Trigonal NaCuTiF6 from first principles

This crystal was derived from Ag2TiF6 (P-31m; itself a constructed crystal) by replacing Ag by Na, then replacing 50% of the Na by Cu in an ordered pattern.

VASP relaxed the cell in HSE06, with PBE PAW potentials (F, Na_pv, Ti_sv, Cu), a 520 eV cutoff, Gaussian smearing of 0.02 eV, 25% exact exchange screened at 0.2 1/Å, and energies, forces and stresses corrected to twice the k-points along each axis by r2SCAN's change. A copy was also relaxed with r2SCAN (VASP) and local-orbital PBEsol+U (SIESTA; U = 5 eV on Cu 3d, U = 3.5 eV on Ti 3d).

Computing times, on virtual CPUs of a shared Intel Xeon server
Method | k-points | One run
HSE06 (VASP) | 3×3×3 | not given
r2SCAN (VASP) | 5×5×5 | not given
PBEsol+U (SIESTA) | 5×5×5 | 66 s on 2 CPUs
MS1 (VASP) | 5×5×5 | not given
mBJ (VASP) | 5×5×5 | not given
PBE0 (Quantum ESPRESSO) | 3×3×3 | not given
HSE06+BSE (VASP) | 6×6×6 | not given
One run is the wall time to compute the 9-atom cell from scratch, at fixed geometry with those k-points, plus any analysis of its bands, orbitals and charges, which differs between methods. Semilocal runs correct the energies, forces and stresses of HSE06 (VASP) for a coarse k-mesh, and a single run's time leaves them out. The time of a method with +BSE in its name includes its semilocal bands and screening, but not the run whose gap it borrows.

Optical values are for the mean permittivity over polarisations, from direct transitions, broadened by 0.1 eV or more, and lack excitons, local fields and phonons. They have a k-mesh of their own (10×10×10), which can leave them a few per cent off. For HSE06 they come from its own bands, often on a coarser mesh. The onset of absorption is not the band gap. In tests on known crystals, it was typically 23% too low in PBEsol and 8% too low in r2SCAN, but 9% too high with the hybrid HSE06. The HSE06 k-mesh is coarse, which can put its gap about 0.1 eV off.

Property | Method and value
Band gap (eV) | HSE06 gives 2.46, r2SCAN gives 0.79, PBEsol+U gives 1.55
Formation energy (eV/atom) | HSE06 gives −2.922, r2SCAN gives −3.011
Volume per atom (Å³) | HSE06 gives 12.65, r2SCAN gives 12.05, PBEsol+U gives 12.32
Onset of strong absorption (10 per μm), in eV | HSE06 gives 2.58, r2SCAN gives 0.95

In HSE06 the gap is indirect; the conduction edge is mainly Ti d. PBE0 typically makes a semiconductor's gap 0.5 eV too wide. The hybrid PBE0 in the program Quantum ESPRESSO disagrees on the band gap, giving 3.44 eV. Excitons were added by the Bethe-Salpeter equation (HSE06+BSE, in VASP), on r2SCAN bands moved rigidly to the gap of HSE06. In tests, such excitons' binding energies lay 10 to 90% above those of published calculations. The ions are held still. In a polar crystal their screening weakens the real binding, at times severalfold if it is well under 1 eV. HSE06's gap is often 1 to 3 eV too narrow in a wide-gap crystal, and about 1 eV in a thin film, which puts the excitons too low by as much, and an index up to 15% too high. In HSE06+BSE, the lowest direct exciton's binding energy is 1.00 eV, the lowest bright exciton's energy is 1.59 eV and the onset of strong absorption is 1.48 eV. The binding energy counts from the smallest direct gap, and that exciton is dark or weak.

At 0 K, PBEsol in the program VASP finds no imaginary vibration at the zone centre.

data_NaCuTiF6
_symmetry_space_group_name_H-M 'P312'
_symmetry_Int_Tables_number 149
_cell_length_a 5.314
_cell_length_b 5.314
_cell_length_c 4.656
_cell_angle_alpha 90
_cell_angle_beta 90
_cell_angle_gamma 120
loop_
_atom_site_label
_atom_site_fract_x
_atom_site_fract_y
_atom_site_fract_z
F1 0.0062 0.2924 0.2681
Ti1 0 0 0.5
Cu1 0.3333 0.6667 0
Na1 0.6667 0.3333 0